Relaxed structures from a DFT study of Ag vacancy in Ag (Fm-3m)

They can include metastable forms and reference structures, such as a clean host or a free molecule. Learned potentials proposed many of the starting structures, and made any amorphous part.

A periodic cell (Ag215), relaxed in r2SCAN:
215
Lattice="0 12.314 12.314 12.314 0 12.314 12.314 12.314 0" pbc="T T T"
Ag 2.025 2.025 0
Ag 4.102 4.102 0
Ag 6.157 6.157 0
Ag 8.212 8.212 0
Ag 10.289 10.289 0
Ag 2.025 0 2.025
Ag 0 2.025 2.025
Ag 12.314 10.289 2.025
Ag 10.289 12.314 2.025
Ag 6.155 4.103 2.051
Ag 4.103 6.155 2.051
Ag 8.211 6.159 2.051
Ag 6.159 8.211 2.051
Ag 4.102 0 4.102
Ag 6.155 2.051 4.103
Ag 0 4.102 4.102
Ag 4.101 4.101 4.101
Ag 8.209 4.105 4.105
Ag 2.051 6.155 4.103
Ag 6.157 6.157 4.103
Ag 10.263 6.159 4.103
Ag 4.105 8.209 4.105
Ag 8.213 8.213 4.101
Ag 12.314 8.212 4.102
Ag 6.159 10.263 4.103
Ag 10.268 10.268 4.095
Ag 14.36 10.268 4.095
Ag 8.212 12.314 4.102
Ag 12.314 12.314 4.093
Ag 10.268 14.36 4.095
Ag 14.36 14.36 4.095
Ag 6.157 0 6.157
Ag 4.103 2.051 6.155
Ag 8.211 2.051 6.159
Ag 2.051 4.103 6.155
Ag 6.157 4.103 6.157
Ag 10.263 4.103 6.159
Ag 0 6.157 6.157
Ag 4.103 6.157 6.157
Ag 8.211 6.157 6.157
Ag 12.314 6.157 6.157
Ag 2.051 8.211 6.159
Ag 6.157 8.211 6.157
Ag 10.263 8.211 6.155
Ag 14.365 8.211 6.155
Ag 4.103 10.263 6.159
Ag 8.211 10.263 6.155
Ag 12.314 10.264 6.156
Ag 16.417 10.263 6.155
Ag 6.157 12.314 6.157
Ag 10.264 12.314 6.156
Ag 14.364 12.314 6.156
Ag 8.211 14.365 6.155
Ag 12.314 14.364 6.156
Ag 10.263 16.417 6.155
Ag 8.212 0 8.212
Ag 6.159 2.051 8.211
Ag 4.105 4.105 8.209
Ag 8.213 4.101 8.213
Ag 12.314 4.102 8.212
Ag 2.051 6.159 8.211
Ag 6.157 6.157 8.211
Ag 10.263 6.155 8.211
Ag 14.365 6.155 8.211
Ag 0 8.212 8.212
Ag 4.101 8.213 8.213
Ag 8.209 8.209 8.209
Ag 12.314 8.209 8.209
Ag 16.419 8.209 8.209
Ag 6.155 10.263 8.211
Ag 10.262 10.262 8.21
Ag 14.366 10.262 8.21
Ag 18.473 10.263 8.211
Ag 4.102 12.314 8.212
Ag 8.209 12.314 8.209
Ag 12.314 12.314 8.21
Ag 16.418 12.314 8.209
Ag 6.155 14.365 8.211
Ag 10.262 14.366 8.21
Ag 14.366 14.366 8.21
Ag 8.209 16.419 8.209
Ag 12.314 16.418 8.209
Ag 10.263 18.473 8.211
Ag 10.289 0 10.289
Ag 12.314 2.025 10.289
Ag 6.159 4.103 10.263
Ag 10.268 4.095 10.268
Ag 14.36 4.095 10.268
Ag 4.103 6.159 10.263
Ag 8.211 6.155 10.263
Ag 12.314 6.156 10.264
Ag 16.417 6.155 10.263
Ag 6.155 8.211 10.263
Ag 10.262 8.21 10.262
Ag 14.366 8.21 10.262
Ag 18.473 8.211 10.263
Ag 0 10.289 10.289
Ag 4.095 10.268 10.268
Ag 8.21 10.262 10.262
Ag 12.314 10.262 10.262
Ag 16.418 10.262 10.262
Ag 20.533 10.268 10.268
Ag 2.025 12.314 10.289
Ag 6.156 12.314 10.264
Ag 10.262 12.314 10.262
Ag 14.366 12.314 10.262
Ag 18.472 12.314 10.264
Ag 4.095 14.36 10.268
Ag 8.21 14.366 10.262
Ag 12.314 14.366 10.262
Ag 16.418 14.366 10.262
Ag 20.533 14.36 10.268
Ag 6.155 16.417 10.263
Ag 10.262 16.418 10.262
Ag 14.366 16.418 10.262
Ag 8.211 18.473 10.263
Ag 12.314 18.472 10.264
Ag 10.268 20.533 10.268
Ag 14.36 20.533 10.268
Ag 10.289 2.025 12.314
Ag 8.212 4.102 12.314
Ag 12.314 4.093 12.314
Ag 6.157 6.157 12.314
Ag 10.264 6.156 12.314
Ag 14.364 6.156 12.314
Ag 4.102 8.212 12.314
Ag 8.209 8.209 12.314
Ag 12.314 8.21 12.314
Ag 16.418 8.209 12.314
Ag 2.025 10.289 12.314
Ag 6.156 10.264 12.314
Ag 10.262 10.262 12.314
Ag 14.366 10.262 12.314
Ag 18.472 10.264 12.314
Ag 4.093 12.314 12.314
Ag 8.21 12.314 12.314
Ag 12.314 12.314 12.314
Ag 16.418 12.314 12.314
Ag 20.535 12.314 12.314
Ag 6.156 14.364 12.314
Ag 10.262 14.366 12.314
Ag 14.366 14.366 12.314
Ag 18.472 14.364 12.314
Ag 8.209 16.418 12.314
Ag 12.314 16.418 12.314
Ag 16.418 16.418 12.314
Ag 10.264 18.472 12.314
Ag 14.364 18.472 12.314
Ag 12.314 20.535 12.314
Ag 10.268 4.095 14.36
Ag 14.36 4.095 14.36
Ag 8.211 6.155 14.365
Ag 12.314 6.156 14.364
Ag 6.155 8.211 14.365
Ag 10.262 8.21 14.366
Ag 14.366 8.21 14.366
Ag 4.095 10.268 14.36
Ag 8.21 10.262 14.366
Ag 12.314 10.262 14.366
Ag 16.418 10.262 14.366
Ag 20.533 10.268 14.36
Ag 6.156 12.314 14.364
Ag 10.262 12.314 14.366
Ag 14.366 12.314 14.366
Ag 18.472 12.314 14.364
Ag 4.095 14.36 14.36
Ag 8.21 14.366 14.366
Ag 12.314 14.366 14.366
Ag 16.418 14.366 14.366
Ag 20.533 14.36 14.36
Ag 10.262 16.418 14.366
Ag 14.366 16.418 14.366
Ag 18.473 16.417 14.365
Ag 12.314 18.472 14.364
Ag 16.417 18.473 14.365
Ag 10.268 20.533 14.36
Ag 14.36 20.533 14.36
Ag 10.263 6.155 16.417
Ag 8.209 8.209 16.419
Ag 12.314 8.209 16.418
Ag 6.155 10.263 16.417
Ag 10.262 10.262 16.418
Ag 14.366 10.262 16.418
Ag 8.209 12.314 16.418
Ag 12.314 12.314 16.418
Ag 16.418 12.314 16.418
Ag 10.262 14.366 16.418
Ag 14.366 14.366 16.418
Ag 18.473 14.365 16.417
Ag 12.314 16.418 16.418
Ag 16.419 16.419 16.419
Ag 20.527 16.415 16.415
Ag 14.365 18.473 16.417
Ag 18.471 18.471 16.417
Ag 16.415 20.527 16.415
Ag 10.263 8.211 18.473
Ag 8.211 10.263 18.473
Ag 12.314 10.264 18.472
Ag 10.264 12.314 18.472
Ag 14.364 12.314 18.472
Ag 12.314 14.364 18.472
Ag 16.417 14.365 18.473
Ag 14.365 16.417 18.473
Ag 18.471 16.417 18.471
Ag 16.417 18.471 18.471
Ag 20.525 18.471 18.471
Ag 18.471 20.525 18.471
Ag 10.268 10.268 20.533
Ag 14.36 10.268 20.533
Ag 12.314 12.314 20.535
Ag 10.268 14.36 20.533
Ag 14.36 14.36 20.533
Ag 16.415 16.415 20.527
Ag 18.471 18.471 20.525
Ag 20.527 20.527 20.527
